Relaxed point defects in SrCa3O4 (Pm-3m)

Each is one defect in a periodic cell, named by the atoms that it adds and removes. Nearby atoms may have rearranged, and its site needn't be the most stable one. Unless it was free, the lattice is the bulk crystal's, which may come from another functional.

One interstitial Zn atom (Ca24O32Sr8Zn, charge -3, atomic moments summing to 0.5 μB), loosely relaxed in r2SCAN:
65
Lattice="9.802 0 0 0 9.802 0 0 0 9.802" pbc="T T T"
Sr 4.799 0.019 0.018
Zn 2.336 2.319 2.325
O 5.117 5.128 2.323
Ca 5.019 2.367 2.365
O 7.295 2.411 2.412
Ca 9.533 2.414 2.41
Ca 7.328 4.929 2.416
Ca 2.394 4.992 2.414
O 9.643 4.989 2.42
O 2.415 7.288 2.408
Ca 4.921 7.333 2.416
O 7.345 7.345 2.41
Ca 9.723 7.312 2.42
Ca 2.405 9.551 2.425
O 4.992 9.647 2.446
O 9.654 9.649 2.397
Ca 7.317 9.719 2.417
O 3.474 3.397 3.398
Sr 9.799 0.001 4.827
Sr 4.795 4.781 4.78
Sr 9.78 4.847 4.847
Ca 7.328 2.415 4.93
O 7.308 4.885 4.884
Ca 2.42 7.322 4.921
O 4.887 7.307 4.894
Ca 7.306 7.305 4.871
O 9.736 7.331 4.882
O 7.336 9.723 4.887
Sr 4.863 9.783 4.866
Ca 2.395 2.416 4.994
O 9.641 2.421 4.994
O 2.43 9.662 4.958
O 5.118 2.325 5.131
O 2.331 5.096 5.099
O 2.414 2.407 7.291
Ca 4.92 2.415 7.335
O 7.344 2.411 7.347
Ca 9.724 2.419 7.314
Ca 2.42 4.92 7.325
O 4.885 4.893 7.306
Ca 7.305 4.871 7.303
O 9.737 4.881 7.331
O 2.412 7.332 7.333
Ca 4.873 7.308 7.306
O 7.318 7.319 7.319
Ca 9.754 7.311 7.31
Ca 2.42 9.722 7.307
O 4.877 9.73 7.343
O 9.748 9.744 7.305
Ca 7.308 9.758 7.317
Ca 2.407 2.427 9.553
O 4.99 2.448 9.65
O 2.38 9.619 9.624
Ca 7.316 2.417 9.719
O 9.652 2.398 9.654
O 7.335 4.888 9.722
O 2.43 4.954 9.667
Ca 2.42 7.306 9.721
O 4.878 7.344 9.729
O 9.746 7.306 9.742
Sr 9.796 4.829 9.8
Sr 4.865 4.869 9.781
Ca 7.308 7.318 9.756
O 7.3 9.753 9.753
Sr 9.778 9.778 9.778

One interstitial Zn atom (Ca24O32Sr8Zn, charge -1, atomic moments summing to 0.5 μB), relaxed in r2SCAN:
65
Lattice="9.802 0 0 0 9.802 0 0 0 9.802" pbc="T T T"
Zn 2.329 2.282 2.286
O 5.1 5.108 2.342
Ca 5.068 2.363 2.361
O 7.307 2.41 2.41
Ca 9.503 2.424 2.426
Ca 7.325 4.935 2.42
O 9.726 4.915 2.424
Ca 2.374 5.045 2.44
O 2.414 7.295 2.41
Ca 4.932 7.332 2.424
O 7.352 7.344 2.411
Ca 9.715 7.319 2.425
Ca 2.418 9.51 2.407
O 4.935 9.704 2.432
Ca 7.318 9.711 2.424
O 9.692 9.683 2.419
O 3.408 3.325 3.328
Sr 4.79 4.774 4.774
O 2.419 9.783 4.837
Ca 7.325 2.419 4.936
O 9.721 2.425 4.919
O 7.305 4.885 4.884
Sr 9.759 4.879 4.879
Ca 2.42 7.329 4.928
O 4.867 7.311 4.885
Ca 7.292 7.304 4.88
O 9.748 7.333 4.878
O 7.33 9.737 4.876
Sr 4.873 9.786 4.874
Sr 9.767 9.775 4.853
Ca 2.374 2.442 5.047
O 5.102 2.343 5.11
O 2.335 5.077 5.079
O 2.413 2.409 7.296
Ca 4.933 2.422 7.332
O 7.352 2.411 7.344
Ca 9.717 2.424 7.319
Ca 2.42 4.928 7.33
O 4.865 4.884 7.311
Ca 7.291 4.88 7.303
O 9.749 4.878 7.333
O 2.406 7.332 7.332
Ca 4.876 7.301 7.301
O 7.318 7.319 7.318
Ca 9.746 7.32 7.32
Ca 2.423 9.717 7.305
O 4.865 9.736 7.33
Ca 7.31 9.751 7.321
O 9.764 9.76 7.311
Ca 2.422 2.408 9.511
O 2.405 9.637 9.639
O 4.936 2.432 9.702
Ca 7.319 2.423 9.711
O 9.69 2.419 9.685
O 7.33 4.877 9.738
Ca 2.423 7.306 9.716
O 4.866 7.33 9.736
O 2.419 4.836 9.786
Sr 4.875 4.875 9.785
Sr 9.767 4.853 9.775
Ca 7.31 7.321 9.75
O 9.763 7.311 9.759
Sr 4.834 9.783 9.783
O 7.311 9.757 9.757
Sr 9.783 9.783 9.784

One interstitial Co atom (Ca24CoO32Sr8, charge +3, atomic moments summing to 3.8 μB), loosely relaxed in r2SCAN:
65
Lattice="9.802 0 0 0 9.802 0 0 0 9.802" pbc="T T T"
Sr 4.846 0.001 0.001
O 7.276 0.024 0.024
O 7.364 4.871 0.003
O 0.01 7.301 0.017
O 4.875 7.37 0.005
O 2.335 0.186 0.188
O 0.295 2.338 0.243
Co 1.519 1.33 1.334
O 0.293 0.239 2.338
O 2.416 2.431 2.432
O 7.266 2.449 2.448
O 4.876 4.87 2.435
Ca 9.787 7.258 2.438
O 7.366 7.367 2.437
Ca 7.245 9.79 2.445
Ca 4.907 2.454 2.454
Ca 2.451 4.906 2.456
Ca 7.292 4.932 2.455
O 9.761 4.92 2.455
O 2.449 7.238 2.464
Ca 4.948 7.275 2.453
O 4.913 9.76 2.47
Ca 9.499 2.642 2.641
Ca 2.679 9.415 2.758
Sr 9.793 9.795 4.85
O 7.365 0.003 4.871
O 4.875 2.434 4.87
Ca 2.452 2.455 4.908
Ca 7.292 2.455 4.932
O 9.76 2.456 4.92
O 2.431 4.875 4.876
Sr 4.897 4.897 4.898
O 7.339 4.888 4.888
Sr 9.774 4.927 4.926
O 4.881 7.346 4.883
Ca 7.35 7.345 4.903
O 0.005 7.362 4.872
Sr 4.94 9.785 4.949
Ca 2.451 7.268 4.97
O 2.46 9.75 4.963
O 2.449 2.465 7.24
O 0.009 0.017 7.301
Ca 9.787 2.439 7.255
Ca 4.947 2.453 7.275
O 4.882 4.884 7.347
Ca 7.35 4.901 7.345
Ca 2.451 4.97 7.27
Ca 9.778 7.321 7.32
Ca 2.435 9.794 7.277
Ca 7.315 9.791 7.314
O 4.874 0.006 7.371
O 7.365 2.435 7.367
O 0.005 4.871 7.362
O 2.428 7.371 7.371
Ca 4.9 7.35 7.351
O 7.352 7.36 7.362
Ca 2.677 2.758 9.417
Sr 9.599 9.651 9.65
Ca 7.244 2.445 9.79
O 4.912 2.47 9.759
Sr 9.792 4.849 9.795
Sr 4.939 4.948 9.785
O 2.459 4.964 9.752
Ca 2.434 7.28 9.793
Ca 7.314 7.315 9.792

One interstitial Co atom (Ca24CoO32Sr8, charge +1, atomic moments summing to 2 μB), loosely relaxed in r2SCAN:
65
Lattice="9.802 0 0 0 9.802 0 0 0 9.802" pbc="T T T"
O 2.377 0.044 0.036
Sr 4.85 0.025 0.034
Ca 2.421 7.347 0.007
O 4.88 7.37 0.018
Co 1.662 0.967 1.651
O 0.044 0.047 2.377
Ca 7.362 0.002 2.439
Ca 4.888 2.444 2.438
O 2.448 2.519 2.447
O 7.307 2.47 2.425
Ca 2.445 4.89 2.443
O 4.913 4.88 2.434
Ca 7.328 4.918 2.429
O 9.769 4.921 2.423
Ca 5.007 7.248 2.44
Ca 0.007 7.348 2.418
O 7.377 7.348 2.434
Ca 9.611 2.607 2.453
O 2.452 7.203 2.452
O 5.034 9.761 2.494
Ca 2.886 9.309 2.889
Sr 0.035 0.025 4.849
O 7.392 0.004 4.893
Ca 2.44 2.443 4.888
O 4.876 2.439 4.874
Ca 7.337 2.465 4.887
O 9.769 2.473 4.851
O 2.434 4.879 4.911
Sr 4.89 4.891 4.89
O 7.334 4.917 4.88
Sr 9.78 4.92 4.881
O 0.02 7.37 4.877
O 4.855 7.364 4.854
Ca 7.376 7.36 4.887
Sr 4.989 0.004 4.989
Ca 2.442 7.246 5.009
O 2.495 9.759 5.037
Ca 7.335 0.006 7.333
O 9.786 0.012 7.291
O 2.426 2.473 7.306
Ca 4.887 2.464 7.335
O 7.311 2.457 7.31
Ca 9.754 2.473 7.304
Ca 2.432 4.92 7.324
O 4.882 4.916 7.334
Ca 7.33 4.915 7.328
O 9.782 4.923 7.318
O 7.331 7.366 7.33
Ca 9.779 7.359 7.329
Ca 2.44 0.004 7.362
O 4.895 0.003 7.391
O 2.435 7.349 7.377
Ca 4.888 7.359 7.375
Ca 2.454 2.611 9.608
O 9.728 2.484 9.726
Sr 9.669 9.798 9.668
O 7.292 0.013 9.785
O 4.852 2.473 9.767
Ca 7.307 2.473 9.753
O 2.424 4.922 9.765
Sr 4.882 4.92 9.78
O 7.319 4.924 9.781
Sr 9.763 4.928 9.763
Ca 7.331 7.359 9.777
O 9.785 7.373 9.783

One interstitial Co atom (Ca24CoO32Sr8, charge -1), loosely relaxed in r2SCAN:
65
Lattice="9.802 0 0 0 9.802 0 0 0 9.802" pbc="T T T"
O 7.328 0.012 -0.001
Ca 7.336 7.392 -0.001
Sr 0.026 0.067 0.083
Sr 4.836 0.069 0.081
Co 2.386 1.214 1.442
Ca 0.042 2.408 2.408
Ca 4.804 2.424 2.4
O 7.316 2.427 2.414
O 4.908 4.874 2.429
Ca 7.334 4.853 2.429
O 9.742 4.876 2.429
O 2.417 7.2 2.414
Ca 9.736 7.318 2.446
Ca 2.421 4.931 2.453
Ca 4.952 7.279 2.451
O 7.327 7.273 2.452
O 4.986 9.605 2.54
O 9.609 9.632 2.52
Ca 7.317 9.78 2.454
O 2.418 2.726 2.566
Ca 2.573 9.373 2.838
Ca 7.334 2.431 4.847
Ca 2.428 2.43 4.877
O 4.89 2.427 4.853
O 9.766 2.434 4.856
O 2.431 4.946 4.929
Sr 4.883 4.872 4.876
O 7.332 4.899 4.897
Sr 9.78 4.876 4.872
O 4.873 7.327 4.923
Ca 7.344 7.343 4.905
O 9.796 7.33 4.924
Sr 9.777 9.792 4.914
Ca 2.432 7.285 4.994
Sr 4.923 9.787 4.956
O 7.34 9.788 4.954
O 2.441 9.779 5.058
O 2.428 2.497 7.224
Ca 4.922 2.45 7.306
Ca 9.74 2.445 7.306
O 7.329 2.462 7.281
Ca 2.43 4.946 7.303
O 4.889 4.92 7.325
Ca 7.336 4.907 7.341
O 9.777 4.922 7.325
O 7.332 7.351 7.348
Ca 2.429 0.011 7.37
Ca 7.339 0.008 7.394
O 2.431 7.349 7.351
Ca 4.896 7.373 7.379
Ca 9.769 7.376 7.374
O 4.905 9.798 7.389
O 9.756 9.799 7.376
Ca 2.442 2.694 9.497
O 4.955 2.526 9.647
O 9.683 2.523 9.646
O 2.428 0.047 9.65
O 2.43 5.005 9.725
Ca 7.322 2.457 9.772
Sr 4.894 4.938 9.784
O 7.331 4.944 9.777
Sr 9.771 4.935 9.789
Ca 2.427 7.382 9.796
O 4.887 7.385 9.795
O 9.775 7.386 9.788

One interstitial Co atom (Ca24CoO32Sr8, atomic moments summing to 1 μB), loosely relaxed in r2SCAN:
65
Lattice="9.802 0 0 0 9.802 0 0 0 9.802" pbc="T T T"
O 7.328 0.003 0
Sr 9.787 0.048 0.05
Ca 2.431 7.361 0.003
Ca 7.335 7.375 0
Sr 4.871 0.046 0.052
Co 2.411 1.319 1.364
Ca 4.886 2.44 2.434
O 7.326 2.423 2.424
Ca 9.772 2.433 2.432
Ca 2.429 4.908 2.448
O 4.904 4.857 2.434
Ca 7.334 4.87 2.435
O 9.756 4.859 2.434
O 2.422 7.202 2.444
Ca 4.937 7.291 2.448
Ca 9.736 7.312 2.447
O 7.328 7.292 2.454
O 4.935 9.652 2.515
O 9.695 9.669 2.505
Ca 7.329 9.763 2.461
O 2.429 2.632 2.62
Ca 2.491 9.382 2.815
Ca 2.432 2.44 4.909
O 4.903 2.431 4.855
Ca 7.332 2.438 4.872
O 9.758 2.434 4.854
O 2.431 4.928 4.919
Sr 4.886 4.88 4.884
O 7.332 4.902 4.897
Sr 9.779 4.881 4.881
O 4.872 7.332 4.909
Ca 7.339 7.339 4.91
O 9.793 7.333 4.911
Sr 4.911 9.788 4.946
O 7.336 9.784 4.933
Sr 9.767 9.79 4.928
Ca 2.431 7.276 4.994
O 2.435 9.757 5.034
O 2.427 2.477 7.204
Ca 4.928 2.449 7.302
Ca 9.729 2.448 7.299
O 7.326 2.456 7.295
O 4.881 4.911 7.333
Ca 7.336 4.911 7.339
O 9.787 4.913 7.332
Ca 2.432 4.973 7.281
Ca 2.432 0.004 7.369
Ca 7.338 0 7.377
O 2.431 7.361 7.365
Ca 4.896 7.365 7.369
O 7.333 7.352 7.351
Ca 9.771 7.367 7.367
O 4.892 9.793 7.386
O 9.773 9.793 7.379
Ca 2.431 2.766 9.404
O 4.939 2.507 9.665
O 9.707 2.507 9.66
O 2.429 5.016 9.738
O 2.43 0.052 9.76
Ca 7.327 2.462 9.766
Sr 4.898 4.933 9.79
O 7.33 4.934 9.782
Sr 9.762 4.932 9.791
O 4.886 7.38 9.792
O 9.781 7.382 9.79

One interstitial Co atom (Ca24CoO32Sr8, charge +2, atomic moments summing to 2.9 μB), loosely relaxed in r2SCAN:
65
Lattice="9.802 0 0 0 9.802 0 0 0 9.802" pbc="T T T"
Sr 4.858 0.002 0.004
O 7.303 0.012 0.011
Sr 0.002 4.859 0.002
O 7.366 4.881 0.004
O 0.013 7.304 0.011
O 4.886 7.365 0.004
O 2.377 0.15 0.147
O 0.163 2.374 0.149
Co 1.387 1.375 1.357
O 0.164 0.157 2.372
Ca 4.887 2.442 2.443
Ca 2.444 4.886 2.443
O 4.884 4.88 2.436
Ca 9.793 7.292 2.441
O 7.367 7.366 2.439
Ca 7.294 9.792 2.441
O 2.461 2.461 2.461
O 7.265 2.453 2.455
Ca 7.29 4.939 2.452
O 9.752 4.923 2.464
O 2.455 7.263 2.457
Ca 4.942 7.286 2.453
O 4.925 9.75 2.466
Ca 9.488 2.645 2.652
Ca 2.649 9.481 2.659
Sr 0.001 0 4.86
O 7.365 0.003 4.881
Ca 2.445 2.443 4.886
O 4.884 2.433 4.881
Ca 7.29 2.452 4.942
O 9.751 2.462 4.927
O 2.433 4.882 4.882
Sr 4.892 4.892 4.894
O 7.341 4.892 4.891
Sr 9.782 4.931 4.931
Ca 2.454 7.286 4.945
O 4.894 7.34 4.892
Ca 7.353 7.35 4.905
O 0.006 7.363 4.881
O 2.463 9.748 4.93
Sr 4.931 9.783 4.933
O 0.011 0.009 7.306
Ca 9.793 2.442 7.294
O 2.456 2.456 7.261
Ca 4.945 2.451 7.285
Ca 2.454 4.946 7.286
O 4.893 4.891 7.343
Ca 9.791 7.326 7.325
Ca 2.444 9.793 7.297
Ca 7.328 9.792 7.325
O 4.885 0.004 7.365
O 7.367 2.438 7.368
O 0.007 4.882 7.365
Ca 7.354 4.904 7.35
O 2.436 7.367 7.368
Ca 4.902 7.351 7.35
O 7.359 7.359 7.362
Ca 2.659 2.662 9.474
O 2.464 4.929 9.75
Sr 9.65 9.651 9.655
Ca 7.296 2.442 9.793
O 4.927 2.465 9.75
Sr 4.933 4.934 9.786
Ca 2.444 7.298 9.794
Ca 7.329 7.326 9.795

One interstitial Co atom (Ca24CoO32Sr8, charge +4, atomic moments summing to 4.7 μB), loosely relaxed in r2SCAN:
65
Lattice="9.802 0 0 0 9.802 0 0 0 9.802" pbc="T T T"
O 7.292 0.021 0.022
O 7.373 4.863 0.009
O 0.023 7.29 0.021
O 4.865 7.372 0.009
O 2.318 0.27 0.27
O 0.272 2.317 0.27
Co 1.334 1.333 1.334
O 0.271 0.269 2.318
O 2.374 2.365 2.367
O 7.274 2.446 2.446
O 4.866 4.864 2.431
Ca 9.789 7.236 2.447
O 2.449 7.272 2.447
O 7.375 7.371 2.431
Ca 7.235 9.786 2.447
Ca 4.935 2.459 2.46
Ca 2.463 4.932 2.461
O 9.773 4.931 2.457
Ca 7.273 4.952 2.458
Ca 4.955 7.271 2.46
O 4.931 9.769 2.458
Ca 9.453 2.736 2.736
Ca 2.738 9.451 2.738
O 7.375 0.008 4.863
O 4.866 2.431 4.864
Ca 2.463 2.46 4.933
O 9.772 2.458 4.931
O 2.432 4.863 4.864
Sr 4.903 4.903 4.903
O 7.352 4.877 4.878
Sr 9.782 4.948 4.948
O 4.879 7.35 4.879
Ca 7.344 7.343 4.903
O 0.009 7.371 4.863
O 2.459 9.77 4.931
Sr 4.951 9.78 4.948
Sr 9.795 9.792 4.869
Ca 7.273 2.457 4.952
Ca 2.46 7.271 4.954
Ca 9.788 2.447 7.236
Ca 2.45 9.787 7.235
O 0.023 0.021 7.29
O 2.448 2.447 7.272
Ca 4.955 2.459 7.271
Ca 7.345 4.903 7.344
Ca 2.46 4.954 7.271
Ca 4.902 7.343 7.343
Ca 9.787 7.296 7.295
Ca 7.299 9.789 7.296
O 4.865 0.009 7.373
O 7.374 2.431 7.372
O 0.01 4.862 7.371
O 4.88 4.879 7.351
O 2.43 7.373 7.374
O 7.364 7.366 7.366
Ca 2.736 2.737 9.452
Sr 9.578 9.577 9.577
Ca 7.235 2.447 9.786
O 4.931 2.458 9.769
O 2.459 4.931 9.771
Sr 4.95 4.947 9.78
Sr 9.794 4.868 9.792
Ca 2.449 7.236 9.788
Ca 7.299 7.296 9.79
Sr 4.872 9.795 9.795
